Relaxed point defects in AgMg2Li2In3S8 (P-4)

Each is one defect in a periodic cell, named by the atoms that it adds and removes. Nearby atoms may have rearranged, and its site needn't be the most stable one. Unless it was free, the lattice is the bulk crystal's, which may come from another functional.

S in place of one Mg atom (Ag4In12Li8Mg7S33, charge -1, atomic moments summing to 0.7 μB), loosely relaxed in r2SCAN:
64
Lattice="-11.5004 0 0 0 -11.5004 0 -5.7502 -5.7502 11.249" pbc="T T T"
Ag -5.737 -11.498 0.001
Ag -5.715 -5.751 0.003
Ag -0.04 -0.033 0
S -9.984 -10.106 1.434
S -1.531 -7.211 1.394
S -4.228 -10.097 1.48
S -7.16 -7.258 1.453
S -10.016 -4.312 1.465
S -4.239 -4.305 1.477
S -7.231 -1.459 1.458
S -1.46 -1.501 1.499
In -11.59 -8.737 2.668
Li -8.455 -5.684 2.729
In -5.729 -2.865 2.836
Li -8.569 -11.499 2.911
Li -2.848 -11.537 2.874
In -5.769 -8.749 2.912
Li -2.848 -5.77 2.888
In -11.501 -2.936 2.903
S -10.306 -6.878 3.819
S -12.905 -10.081 4.248
S -4.303 -7.199 4.224
S -7.161 -4.319 4.247
S -4.287 -12.953 4.259
S -10.054 -12.949 4.25
S -7.162 -10.151 4.252
S -12.92 -4.368 4.331
S -9.561 -7.792 5.545
Mg -8.596 -14.366 5.634
Mg -11.472 -11.524 5.649
Mg -5.755 -11.502 5.597
Mg -2.873 -8.625 5.611
Mg -5.743 -5.79 5.616
Mg -2.882 -2.908 5.635
Mg -11.424 -5.818 5.742
S -12.937 -12.971 6.988
S -7.157 -12.942 7.018
S -4.29 -10.09 6.984
S -12.956 -7.213 7.035
S -7.108 -7.173 7.023
S -10.037 -4.286 7.025
S -4.346 -4.321 7.002
S -10.234 -10.152 7.148
Li -11.51 -14.396 8.377
Li -5.75 -14.376 8.403
In -14.341 -11.503 8.395
In -8.662 -11.498 8.372
Li -5.769 -8.677 8.354
Li -11.501 -8.616 8.439
In -14.421 -5.768 8.404
In -8.557 -5.776 8.364
S -12.953 -15.805 9.764
S -7.181 -15.766 9.794
S -15.771 -12.99 9.783
S -10.085 -13.013 9.765
S -7.199 -10.053 9.781
S -12.954 -10.031 9.82
S -15.835 -7.259 9.779
S -10.021 -7.208 9.789
In -14.341 -14.383 11.243
In -8.687 -14.413 11.202
Ag -17.236 -11.513 11.232
In -14.391 -8.622 11.246
In -8.609 -8.633 11.228

S in place of one In atom (Ag4In11Li8Mg8S33, charge +3), loosely relaxed in r2SCAN:
64
Lattice="-11.5004 0 0 0 -11.5004 0 -5.7502 -5.7502 11.249" pbc="T T T"
In -8.62 -2.874 0.023
In -2.877 -2.876 0.028
S -9.905 -9.806 1.108
S -7.343 -7.443 1.119
S -4.246 -10.101 1.431
S -1.494 -7.152 1.422
S -10.019 -4.316 1.446
S -7.217 -1.438 1.446
S -4.297 -4.323 1.477
S -1.449 -1.439 1.478
Li -8.578 -11.549 2.836
Li -8.662 -5.709 2.84
Li -2.844 -11.516 2.872
In -5.684 -8.8 2.899
In -11.56 -8.451 2.897
Li -2.894 -5.747 2.869
In -11.485 -2.891 2.857
In -5.76 -2.87 2.858
S -10.043 -12.916 4.22
S -4.316 -12.914 4.233
S -12.876 -10.051 4.214
S -7.24 -10.094 4.248
S -10.006 -7.158 4.25
S -4.367 -7.199 4.216
S -12.93 -4.343 4.233
S -7.204 -4.343 4.224
Mg -11.459 -11.508 5.616
Mg -5.762 -11.536 5.628
Mg -14.372 -8.627 5.62
Mg -11.484 -5.72 5.632
Mg -5.782 -5.745 5.622
Mg -8.621 -2.877 5.629
Mg -2.87 -2.876 5.57
Mg -8.622 -8.626 5.684
S -12.903 -12.98 6.994
S -7.159 -12.952 7.036
S -10.087 -10.064 7.023
S -4.309 -10.111 7.02
S -7.162 -7.185 7.027
S -12.941 -7.142 7.024
S -10.087 -4.298 7.034
S -4.338 -4.268 6.994
In -14.219 -11.437 8.343
Li -5.78 -14.42 8.411
Li -11.464 -14.335 8.411
In -8.636 -11.511 8.399
Li -5.753 -8.65 8.394
Li -11.487 -8.6 8.393
In -14.519 -5.803 8.351
In -8.614 -5.738 8.402
S -7.188 -15.765 9.803
S -10.065 -12.982 9.802
S -12.916 -9.996 9.811
S -7.194 -10.04 9.795
S -15.825 -7.249 9.813
S -10.06 -7.203 9.801
S -13.146 -15.673 10.074
S -15.586 -13.073 10.081
S -14.376 -14.371 11.23
In -8.628 -14.375 11.234
Ag -11.484 -11.481 11.238
Ag -5.739 -11.488 11.202
Ag -5.784 -5.781 11.229
Ag -11.516 -5.748 11.197

S in place of one In atom (Ag4In11Li8Mg8S33, charge +1), loosely relaxed in r2SCAN:
64
Lattice="-11.5004 0 0 0 -11.5004 0 -5.7502 -5.7502 11.249" pbc="T T T"
Ag -0.04 -11.494 0.04
Ag -11.509 -5.76 0.046
In -8.63 -2.824 0.004
S -7.253 -7.175 1.315
S -4.289 -10.06 1.442
S -10.095 -10.035 1.434
S -1.502 -7.21 1.461
S -10.01 -4.283 1.451
S -4.254 -4.31 1.485
S -1.49 -1.459 1.473
S -7.213 -1.418 1.452
Li -8.639 -11.483 2.828
In -5.77 -8.644 2.809
Li -8.664 -5.751 2.843
In -5.756 -2.869 2.832
Li -2.884 -11.495 2.859
In -11.538 -8.634 2.863
Li -2.876 -5.77 2.883
In -11.5 -2.876 2.851
S -10.055 -12.928 4.245
S -4.32 -12.923 4.236
S -7.194 -10.068 4.235
S -10.071 -7.186 4.237
S -4.354 -7.194 4.241
S -12.936 -4.33 4.247
S -7.19 -4.344 4.216
S -12.963 -10.081 4.278
Mg -11.488 -11.502 5.61
Mg -5.757 -11.515 5.609
Mg -8.628 -8.623 5.618
Mg -2.916 -8.64 5.645
Mg -11.507 -5.763 5.615
Mg -5.768 -5.745 5.625
Mg -8.609 -2.887 5.614
Mg -2.886 -2.878 5.594
S -12.917 -12.962 6.991
S -7.141 -12.961 7.017
S -10.067 -10.071 6.994
S -12.953 -7.183 7.001
S -7.175 -7.198 7
S -10.071 -4.329 6.979
S -4.34 -4.285 6.996
S -4.331 -10.131 7.064
Li -11.436 -14.356 8.352
Li -5.754 -14.427 8.431
In -14.233 -11.458 8.393
In -8.608 -11.504 8.383
Li -11.484 -8.608 8.367
Li -5.748 -8.624 8.406
In -8.635 -5.765 8.391
In -14.407 -5.738 8.388
S -12.949 -15.708 9.738
S -7.215 -15.786 9.78
S -10.045 -12.971 9.764
S -7.167 -10.053 9.787
S -12.912 -9.977 9.811
S -15.818 -7.204 9.787
S -10.058 -7.234 9.793
S -15.526 -13.077 10.098
Ag -11.548 -17.198 11.157
In -8.64 -14.385 11.232
S -14.311 -14.338 11.234
Ag -11.441 -11.476 11.247
In -8.616 -8.642 11.243

S in place of one In atom (Ag4In11Li8Mg8S33, charge +2, atomic moments summing to 0.7 μB), loosely relaxed in r2SCAN:
64
Lattice="-11.5004 0 0 0 -11.5004 0 -5.7502 -5.7502 11.249" pbc="T T T"
Ag -11.493 -5.784 0.009
In -8.636 -2.802 0.002
Ag -0.104 -11.421 0.159
S -7.228 -7.385 1.021
S -4.245 -10.102 1.406
S -10.015 -4.278 1.425
S -7.205 -1.409 1.449
S -1.446 -7.24 1.463
S -4.269 -4.327 1.47
S -1.51 -1.467 1.483
S -10.163 -10.275 1.688
In -5.705 -8.767 2.826
Li -2.86 -5.786 2.84
Li -8.706 -5.738 2.827
In -5.753 -2.872 2.825
Li -8.582 -11.583 2.946
Li -2.871 -11.489 2.893
In -11.559 -8.668 2.942
In -11.495 -2.891 2.852
S -4.323 -12.922 4.226
S -10.063 -7.182 4.241
S -4.387 -7.182 4.186
S -7.21 -4.351 4.186
S -12.951 -4.337 4.223
S -10.076 -12.96 4.278
S -7.189 -10.077 4.251
S -13.012 -10.07 4.353
Mg -11.491 -11.501 5.628
Mg -5.737 -11.521 5.628
Mg -8.622 -8.612 5.631
Mg -11.511 -5.741 5.604
Mg -5.788 -5.737 5.603
Mg -8.609 -2.908 5.629
Mg -2.875 -2.866 5.573
Mg -2.952 -8.585 5.668
S -12.915 -12.965 6.996
S -7.136 -12.967 7.011
S -10.063 -10.063 6.996
S -7.161 -7.193 7.005
S -12.982 -7.109 7.032
S -10.088 -4.329 7.004
S -4.348 -4.263 6.978
S -4.352 -10.09 7.069
In -14.222 -11.411 8.348
Li -11.491 -8.584 8.34
Li -5.757 -14.423 8.424
Li -11.41 -14.301 8.35
In -8.587 -11.492 8.364
Li -5.746 -8.598 8.436
In -8.633 -5.772 8.381
In -14.486 -5.718 8.399
S -7.196 -15.811 9.779
S -9.996 -12.975 9.762
S -7.161 -10.052 9.799
S -12.924 -9.924 9.784
S -10.076 -7.223 9.784
S -15.853 -7.142 9.844
S -12.988 -15.568 9.867
S -15.472 -13.04 10.023
S -14.232 -14.321 11.123
Ag -11.403 -11.404 11.117
Ag -11.552 -5.705 11.145
In -8.592 -14.379 11.231
In -8.639 -8.652 11.231

Li in place of one S atom (Ag4In12Li9Mg8S31, charge +3), loosely relaxed in r2SCAN:
64
Lattice="-11.5004 0 0 0 -11.5004 0 -5.7502 -5.7502 11.249" pbc="T T T"
Ag -5.632 -0.089 0.035
S -4.388 -4.396 1.349
S -1.487 -7.134 1.352
S -7.192 -1.467 1.434
S -4.22 -10.086 1.486
S -10.01 -4.277 1.474
S -1.551 -1.496 1.516
S -7.269 -7.266 1.582
Li -8.712 -8.606 2.785
Li -2.921 -5.665 2.765
In -5.745 -2.941 2.81
Li -2.933 -11.569 2.889
In -5.58 -8.637 2.885
Li -8.67 -5.621 2.893
In -11.524 -2.906 2.853
Li -8.397 -11.891 3.105
In -12.172 -8.299 3.255
S -4.373 -12.952 4.233
S -7.286 -9.996 4.174
S -10.124 -7.322 4.204
S -12.943 -4.385 4.238
S -7.176 -4.348 4.248
S -10.12 -12.946 4.282
S -4.229 -7.137 4.254
S -13.12 -10.142 4.407
Mg -5.834 -11.537 5.58
Mg -5.727 -5.736 5.632
Mg -8.6 -2.891 5.61
Mg -2.89 -2.887 5.584
Mg -11.508 -11.529 5.693
Mg -11.494 -5.73 5.664
Mg -8.647 -8.662 5.821
Mg -3.008 -8.601 5.795
S -9.992 -4.37 6.94
S -12.989 -12.94 7.015
S -7.199 -12.945 7.005
S -4.54 -10.024 6.987
S -12.91 -7.2 6.998
S -7.134 -7.191 7.002
S -4.309 -4.296 6.999
S -10.123 -10.097 7.067
Li -11.387 -14.426 8.207
In -14.502 -11.409 8.257
Li -5.712 -14.372 8.361
In -8.636 -11.526 8.427
Li -11.517 -8.629 8.427
In -8.574 -5.754 8.411
In -14.335 -5.689 8.369
Li -5.793 -8.582 8.493
S -12.698 -15.843 9.706
S -13.025 -10.051 9.728
S -10.015 -7.25 9.745
S -7.147 -15.746 9.788
S -10.104 -13.05 9.759
S -15.735 -12.968 9.771
S -7.207 -10.065 9.812
S -15.728 -7.177 9.779
In -13.618 -13.816 10.577
Ag -6.084 -6.136 10.962
Ag -11.656 -11.611 11.108
In -8.653 -14.423 11.214
Ag -17.133 -11.441 11.185
In -8.672 -8.68 11.243
In -14.368 -8.622 11.244

Li in place of one S atom (Ag4In12Li9Mg8S31, charge -1), loosely relaxed in r2SCAN:
64
Lattice="-11.5004 0 0 0 -11.5004 0 -5.7502 -5.7502 11.249" pbc="T T T"
In -2.845 -8.583 0.014
Ag -0.036 -5.936 0.038
Ag -5.826 -5.753 0.002
In -2.814 -2.84 0.024
Ag -10.944 -10.789 0.449
S -4.277 -10.082 1.423
S -7.314 -7.308 1.393
S -10.057 -4.3 1.44
S -4.261 -4.292 1.449
S -7.238 -1.457 1.439
S -1.355 -1.352 1.375
S -1.519 -7.266 1.581
In -11.616 -9.218 2.663
Li -8.782 -8.59 2.696
In -5.694 -8.573 2.744
Li -8.689 -11.623 2.811
Li -2.901 -11.574 2.843
Li -8.659 -5.755 2.825
In -11.523 -2.852 2.815
In -5.768 -2.896 2.82
Li -2.861 -5.746 2.87
S -7.293 -9.999 4.143
S -10.098 -7.327 4.175
S -4.356 -7.152 4.243
S -7.214 -4.343 4.217
S -10.096 -12.921 4.271
S -4.38 -12.936 4.254
S -12.919 -4.303 4.261
S -13.195 -10.217 4.413
Mg -11.458 -5.824 5.548
Mg -2.889 -14.367 5.634
Mg -11.573 -11.491 5.642
Mg -5.815 -11.446 5.583
Mg -2.974 -8.635 5.644
Mg -5.786 -5.746 5.624
Mg -8.618 -2.876 5.6
Mg -8.674 -8.583 5.714
S -12.929 -7.239 6.926
S -9.993 -4.384 6.94
S -12.954 -12.941 7.014
S -7.2 -12.909 6.969
S -10.093 -10.082 7.023
S -4.453 -10.017 7.032
S -7.158 -7.188 7.042
S -4.334 -4.336 6.975
Li -11.387 -14.348 8.249
Li -5.741 -14.345 8.394
In -14.453 -11.502 8.382
In -8.614 -11.481 8.435
Li -11.505 -8.608 8.397
In -14.323 -5.778 8.351
Li -5.741 -8.556 8.517
In -8.556 -5.712 8.478
S -12.746 -15.808 9.487
S -15.776 -12.997 9.753
S -10.054 -12.974 9.78
S -7.165 -10.052 9.837
S -12.998 -9.995 9.752
S -10.011 -7.229 9.791
S -7.102 -15.782 9.891
S -15.828 -7.037 9.906
In -14.532 -14.886 11.089
In -14.433 -8.611 11.211
Ag -11.579 -5.725 11.179

Li in place of one S atom (Ag4In12Li9Mg8S31, charge +2, atomic moments summing to 0.6 μB), loosely relaxed in r2SCAN:
64
Lattice="-11.5004 0 0 0 -11.5004 0 -5.7502 -5.7502 11.249" pbc="T T T"
Ag -5.65 -0.053 0.032
S -1.463 -7.139 1.347
S -4.369 -4.385 1.371
S -7.19 -1.476 1.429
S -4.234 -10.069 1.483
S -10.007 -4.284 1.481
S -1.553 -1.497 1.51
S -7.291 -7.243 1.638
Li -8.749 -8.613 2.759
Li -2.899 -5.69 2.756
In -11.519 -2.901 2.849
In -5.74 -2.932 2.818
Li -2.94 -11.558 2.872
In -5.615 -8.611 2.87
Li -8.65 -5.63 2.911
Li -8.404 -11.893 3.092
In -12.309 -8.083 3.49
S -4.361 -12.952 4.239
S -7.289 -10.023 4.161
S -10.041 -7.286 4.221
S -12.932 -4.378 4.238
S -10.113 -12.954 4.29
S -4.221 -7.164 4.259
S -7.163 -4.336 4.26
S -13.106 -10.201 4.376
Mg -5.842 -11.538 5.568
Mg -5.722 -5.756 5.624
Mg -11.461 -5.744 5.64
Mg -8.599 -2.895 5.62
Mg -2.885 -2.896 5.599
Mg -11.522 -11.53 5.69
Mg -8.634 -8.658 5.793
Mg -2.988 -8.68 5.758
S -12.913 -7.218 6.941
S -10.001 -4.364 6.947
S -12.992 -12.95 7.031
S -7.192 -12.953 7.002
S -4.551 -10.034 6.987
S -7.132 -7.196 7.008
S -4.308 -4.322 6.99
S -10.104 -10.104 7.053
Li -11.406 -14.455 8.24
In -14.541 -11.437 8.282
Li -5.698 -14.38 8.366
In -8.628 -11.534 8.433
Li -11.519 -8.628 8.396
In -8.586 -5.762 8.41
In -14.331 -5.73 8.359
Li -5.799 -8.591 8.481
S -12.743 -15.889 9.687
S -13.04 -10.03 9.707
S -10.03 -7.253 9.748
S -7.167 -15.747 9.774
S -15.748 -12.998 9.784
S -10.098 -13.04 9.766
S -7.205 -10.054 9.808
S -15.752 -7.203 9.771
In -13.473 -13.699 10.483
Ag -6.107 -6.135 10.94
Ag -11.643 -11.555 11.138
In -8.631 -14.396 11.237
Ag -17.127 -11.461 11.182
In -8.671 -8.678 11.235
In -14.379 -8.628 11.242

Li in place of one In atom (Ag4In11Li9Mg8S32, charge -2), relaxed in r2SCAN:
64
Lattice="-11.5004 0 0 0 -11.5004 0 -5.7502 -5.7502 11.249" pbc="T T T"
Ag -11.404 -11.42 0.044
Li -8.62 -8.626 0.011
In -2.875 -8.626 0.015
Ag -5.835 -5.811 0.051
S -1.473 -1.434 1.45
S -4.273 -10.051 1.479
S -9.94 -10.025 1.47
S -7.297 -7.225 1.462
S -1.475 -7.2 1.478
S -10.027 -4.3 1.46
S -4.264 -4.31 1.459
S -7.218 -1.451 1.457
Li -8.653 -11.467 2.841
In -11.433 -8.691 2.773
In -5.816 -8.56 2.775
Li -8.594 -5.801 2.836
In -11.496 -2.867 2.829
In -5.753 -2.884 2.832
Li -2.867 -11.489 2.868
Li -2.874 -5.768 2.873
S -12.932 -10.062 4.25
S -10.065 -12.931 4.262
S -4.311 -12.938 4.251
S -7.161 -10.077 4.26
S -10.085 -7.177 4.258
S -4.313 -7.191 4.252
S -12.933 -4.311 4.252
S -7.184 -4.323 4.258
Mg -11.511 -11.487 5.619
Mg -5.733 -11.489 5.626
Mg -8.622 -8.627 5.587
Mg -2.874 -8.63 5.622
Mg -11.511 -5.766 5.624
Mg -5.737 -5.766 5.616
Mg -8.621 -2.876 5.624
Mg -14.373 -14.377 5.655
S -12.922 -12.915 6.983
S -7.173 -12.936 6.988
S -10.058 -10.063 6.992
S -4.306 -10.071 6.997
S -12.938 -7.187 6.993
S -7.187 -7.189 6.994
S -10.071 -4.317 6.985
S -4.326 -4.34 6.981
Li -11.534 -14.411 8.41
Li -5.691 -14.352 8.417
In -8.613 -11.505 8.41
Li -11.508 -8.621 8.38
Li -5.733 -8.636 8.379
In -8.634 -5.749 8.411
In -14.433 -11.572 8.472
In -14.311 -5.685 8.465
S -7.202 -15.781 9.785
S -12.991 -15.686 9.773
S -15.757 -13.059 9.787
S -10.047 -12.969 9.786
S -12.948 -10.019 9.765
S -7.19 -10.023 9.793
S -15.8 -7.228 9.762
S -10.065 -7.222 9.796
Ag -11.583 -17.147 11.179
Ag -17.181 -11.591 11.173
In -14.376 -8.625 11.229
In -8.625 -8.622 11.246

Ag in place of one S atom (Ag5In12Li8Mg8S31, charge +1), loosely relaxed in r2SCAN:
64
Lattice="-11.5004 0 0 0 -11.5004 0 -5.7502 -5.7502 11.249" pbc="T T T"
Ag -0.019 -5.763 0.003
In -8.621 -2.911 0.019
In -2.89 -2.883 0.018
S -4.247 -10.084 1.444
S -7.178 -7.196 1.418
S -7.2 -1.475 1.449
S -1.507 -7.21 1.458
S -10.017 -4.335 1.477
S -4.26 -4.317 1.5
S -1.49 -1.455 1.515
Ag -8.921 -8.854 2.538
In -11.54 -8.76 2.695
In -5.617 -8.569 2.799
Li -2.894 -11.513 2.889
Li -8.599 -5.749 2.884
Li -2.841 -5.748 2.883
In -11.489 -2.911 2.854
In -5.747 -2.895 2.868
Li -8.521 -11.702 2.951
S -12.941 -10.102 4.227
S -7.207 -9.985 4.202
S -10.074 -12.943 4.26
S -4.338 -12.915 4.26
S -10.072 -7.203 4.28
S -4.278 -7.147 4.273
S -12.933 -4.326 4.266
S -7.194 -4.328 4.271
Mg -2.877 -14.366 5.62
Mg -11.497 -11.494 5.623
Mg -5.767 -11.491 5.621
Mg -14.343 -8.627 5.612
Mg -11.513 -5.75 5.641
Mg -5.752 -5.747 5.635
Mg -8.64 -2.89 5.646
Mg -8.636 -8.585 5.737
S -12.928 -12.929 6.984
S -7.204 -12.907 6.977
S -10.087 -10.065 7.019
S -4.333 -10.04 6.967
S -12.907 -7.207 7.008
S -7.142 -7.176 7.049
S -10.093 -4.323 7.018
S -4.32 -4.314 6.986
Li -5.754 -14.355 8.317
Li -11.535 -14.363 8.39
In -14.39 -11.495 8.362
In -8.634 -11.493 8.423
Li -11.492 -8.625 8.418
Li -5.725 -8.631 8.423
In -14.372 -5.759 8.367
In -8.63 -5.742 8.414
S -15.863 -12.955 9.721
S -12.991 -15.773 9.778
S -7.177 -15.722 9.759
S -10.076 -12.985 9.773
S -12.974 -10.025 9.762
S -7.205 -10.012 9.798
S -15.768 -7.217 9.812
S -10.047 -7.219 9.803
Ag -6.015 -5.982 11.022
Ag -11.53 -17.223 11.209
In -14.525 -14.428 11.163
In -8.644 -14.365 11.226
Ag -11.454 -11.415 11.194

Ag in place of one S atom (Ag5In12Li8Mg8S31, charge +3), loosely relaxed in r2SCAN:
64
Lattice="-11.5004 0 0 0 -11.5004 0 -5.7502 -5.7502 11.249" pbc="T T T"
Ag -11.558 -11.4 0.141
In -2.804 -8.411 0.168
In -2.915 -3.033 0.244
S -7.118 -1.342 1.223
S -4.227 -10.048 1.377
S -7.232 -7.21 1.395
S -9.994 -4.267 1.419
S -10 -10.016 1.472
S -1.366 -6.994 1.492
S -4.411 -4.432 1.514
S -1.492 -1.485 1.511
Li -8.569 -11.555 2.723
In -5.787 -8.67 2.732
In -11.488 -8.554 2.811
Li -8.621 -5.771 2.769
In -5.841 -2.804 2.752
Li -2.879 -11.483 2.859
Li -2.868 -5.773 2.9
In -11.456 -2.897 2.871
S -4.336 -12.96 4.163
S -10.011 -12.891 4.18
S -7.144 -10.162 4.162
S -12.904 -10.043 4.172
S -4.336 -7.274 4.193
S -12.931 -4.345 4.229
S -7.264 -4.288 4.165
S -10.011 -7.15 4.254
Mg -5.46 -5.448 5.19
Mg -8.917 -9.021 5.253
Mg -11.52 -11.529 5.532
Mg -8.623 -14.32 5.602
Mg -5.738 -11.569 5.579
Mg -14.348 -8.664 5.585
Mg -11.54 -5.797 5.611
Mg -2.873 -2.866 5.552
S -12.936 -12.937 6.894
S -4.293 -10.134 6.899
S -4.361 -4.291 6.948
S -10.211 -4.195 6.916
S -7.167 -12.947 6.988
S -10.124 -10.121 6.985
S -12.942 -7.223 6.986
Li -11.65 -14.284 8.32
In -14.339 -11.546 8.326
Li -11.505 -8.637 8.347
In -14.418 -5.767 8.299
Li -5.782 -14.371 8.352
In -8.654 -11.556 8.36
Li -5.223 -9.26 8.804
In -9.366 -4.969 9.005
Ag -7.078 -7.242 9.479
S -9.702 -7.361 9.585
S -12.964 -15.818 9.701
S -15.782 -13.017 9.702
S -12.992 -9.989 9.709
S -15.92 -7.2 9.72
S -10.042 -13.05 9.767
S -7.278 -10.021 9.789
S -7.239 -15.661 9.873
Ag -11.276 -5.752 10.948
Ag -11.574 -11.53 11.088
Ag -17.123 -11.434 11.093
In -14.369 -14.388 11.194
In -14.379 -8.594 11.205

Ag in place of one S atom (Ag5In12Li8Mg8S31, charge -1), loosely relaxed in r2SCAN:
64
Lattice="-11.5004 0 0 0 -11.5004 0 -5.7502 -5.7502 11.249" pbc="T T T"
In -2.846 -8.565 0.008
Ag -11.508 -5.882 0.03
In -2.769 -2.819 0.031
Ag -10.961 -10.691 0.46
S -7.285 -7.18 1.329
S -4.291 -10.037 1.418
S -4.184 -4.311 1.438
S -7.151 -1.493 1.398
S -1.332 -1.329 1.4
S -10.046 -4.281 1.454
S -1.51 -7.228 1.559
Ag -9.141 -9.827 2.329
In -5.772 -8.519 2.684
Li -2.907 -11.539 2.824
In -11.634 -9.009 2.823
Li -8.695 -5.837 2.814
In -5.717 -2.957 2.795
In -11.534 -2.865 2.834
Li -2.853 -5.761 2.904
Li -8.291 -12.115 3.226
S -7.289 -10.009 4.121
S -4.38 -12.931 4.228
S -10.183 -7.185 4.222
S -4.392 -7.154 4.222
S -7.225 -4.339 4.193
S -12.956 -4.281 4.288
S -10.122 -12.998 4.363
S -13.227 -10.181 4.415
Mg -2.911 -14.337 5.646
Mg -11.574 -11.45 5.63
Mg -5.778 -11.443 5.584
Mg -3.011 -8.6 5.649
Mg -8.725 -8.536 5.595
Mg -11.502 -5.754 5.636
Mg -5.799 -5.736 5.603
Mg -8.614 -2.94 5.661
S -7.191 -12.896 6.945
S -12.965 -12.898 7.006
S -10.085 -10.041 6.988
S -4.464 -9.999 7.041
S -12.981 -7.212 6.955
S -7.176 -7.193 6.999
S -9.991 -4.37 7.036
S -4.37 -4.313 6.97
Li -11.386 -14.285 8.259
Li -5.752 -14.335 8.394
In -14.448 -11.466 8.385
In -8.597 -11.435 8.396
Li -11.502 -8.577 8.382
In -14.373 -5.746 8.368
Li -5.745 -8.512 8.501
In -8.523 -5.736 8.495
S -12.754 -15.778 9.455
S -15.78 -12.981 9.738
S -13.007 -9.952 9.74
S -10.016 -12.932 9.757
S -7.14 -10.026 9.816
S -9.991 -7.23 9.809
S -7.083 -15.772 9.91
S -15.853 -6.995 9.935
Ag -11.55 -17.174 11.139
In -14.412 -14.721 11.07
Ag -11.529 -11.438 11.209
In -14.449 -8.585 11.214

Ag in place of one S atom (Ag5In12Li8Mg8S31, charge +2, atomic moments summing to 0.5 μB), loosely relaxed in r2SCAN:
64
Lattice="-11.5004 0 0 0 -11.5004 0 -5.7502 -5.7502 11.249" pbc="T T T"
In -8.62 -2.916 0.009
In -2.897 -2.898 0.018
S -7.17 -7.169 1.426
S -1.477 -7.186 1.411
S -7.189 -1.492 1.436
S -4.238 -10.083 1.45
S -10.016 -4.327 1.48
S -4.265 -4.343 1.497
S -1.509 -1.469 1.52
Ag -8.947 -8.716 2.515
In -5.604 -8.595 2.822
Li -2.906 -11.53 2.882
In -11.691 -8.569 2.933
Li -8.606 -5.686 2.881
Li -2.843 -5.749 2.872
In -11.497 -2.909 2.855
In -5.745 -2.909 2.863
Li -8.463 -11.775 2.991
S -4.348 -12.919 4.249
S -7.246 -9.991 4.163
S -10.079 -12.945 4.259
S -12.973 -10.122 4.278
S -10.056 -7.184 4.308
S -4.274 -7.147 4.265
S -12.941 -4.337 4.256
S -7.19 -4.334 4.271
Mg -5.792 -11.508 5.603
Mg -5.747 -5.744 5.637
Mg -8.636 -2.894 5.641
Mg -2.89 -2.872 5.605
Mg -11.492 -11.524 5.651
Mg -14.387 -8.623 5.656
Mg -11.547 -5.712 5.684
Mg -8.618 -8.624 5.769
S -12.945 -12.95 6.989
S -7.206 -12.918 6.981
S -10.096 -10.078 7.025
S -4.38 -10.051 6.962
S -12.912 -7.213 7.013
S -7.137 -7.182 7.036
S -10.074 -4.329 7.018
S -4.318 -4.311 6.994
Li -5.76 -14.367 8.319
In -14.409 -11.488 8.328
Li -11.504 -14.371 8.367
In -8.637 -11.509 8.422
Li -11.501 -8.64 8.419
Li -5.732 -8.627 8.423
In -14.383 -5.763 8.364
In -8.621 -5.759 8.414
S -15.871 -12.945 9.731
S -12.919 -15.822 9.771
S -7.168 -15.744 9.764
S -10.076 -12.997 9.783
S -12.991 -10.047 9.751
S -7.216 -10.006 9.778
S -15.762 -7.229 9.802
S -10.043 -7.244 9.787
In -14.298 -14.272 11.017
Ag -6.058 -6.065 10.977
In -8.638 -14.391 11.213
Ag -11.442 -11.391 11.168
Ag -5.759 -11.439 11.219
Ag -11.473 -5.773 11.232

Ag in place of one Mg atom (Ag5In12Li8Mg7S32, charge -1), relaxed in r2SCAN:
64
Lattice="-11.5004 0 0 0 -11.5004 0 -5.7502 -5.7502 11.249" pbc="T T T"
In -8.629 -8.625 0.016
In -8.63 -2.875 -0.001
S -4.249 -10.065 1.46
S -10.036 -10.047 1.469
S -7.213 -7.208 1.463
S -1.501 -7.191 1.461
S -10.013 -4.307 1.465
S -4.27 -4.295 1.467
S -1.477 -1.463 1.465
S -7.233 -1.449 1.46
In -11.502 -2.894 2.848
In -5.75 -2.866 2.847
Li -8.633 -11.504 2.864
Li -2.861 -11.503 2.861
In -5.763 -8.673 2.861
In -11.489 -8.584 2.864
Li -8.611 -5.768 2.863
Li -2.884 -5.759 2.863
S -4.3 -12.931 4.248
S -7.147 -10.162 4.187
S -12.932 -10.072 4.244
S -4.321 -7.184 4.242
S -10.106 -7.091 4.187
S -10.073 -12.94 4.25
S -12.952 -4.325 4.253
S -7.18 -4.316 4.251
Mg -11.497 -11.495 5.631
Mg -5.755 -11.499 5.612
Ag -8.626 -8.625 5.609
Mg -2.876 -8.627 5.613
Mg -11.496 -5.756 5.617
Mg -5.754 -5.76 5.631
Mg -8.626 -2.878 5.632
Mg -2.875 -2.876 5.622
S -12.928 -12.953 6.995
S -7.182 -12.929 6.999
S -4.315 -10.072 6.996
S -12.94 -7.181 6.997
S -10.071 -4.322 7.003
S -4.324 -4.301 6.993
S -10.161 -10.095 7.052
S -7.091 -7.153 7.057
Li -11.496 -14.389 8.391
Li -5.755 -14.366 8.386
In -14.365 -11.505 8.395
In -8.671 -11.482 8.374
Li -11.505 -8.626 8.394
Li -5.759 -8.638 8.392
In -14.394 -5.751 8.397
In -8.583 -5.768 8.379
S -12.966 -15.773 9.78
S -7.192 -15.75 9.781
S -15.795 -12.979 9.78
S -10.06 -12.996 9.78
S -12.954 -10.019 9.786
S -7.208 -10.037 9.78
S -15.81 -7.233 9.787
S -10.047 -7.217 9.779
Ag -11.5 -17.242 11.238
Ag -5.765 -17.241 11.239
In -8.628 -14.374 11.244
Ag -11.492 -11.505 11.234
Ag -5.757 -11.508 11.245
In -8.628 -8.626 11.23
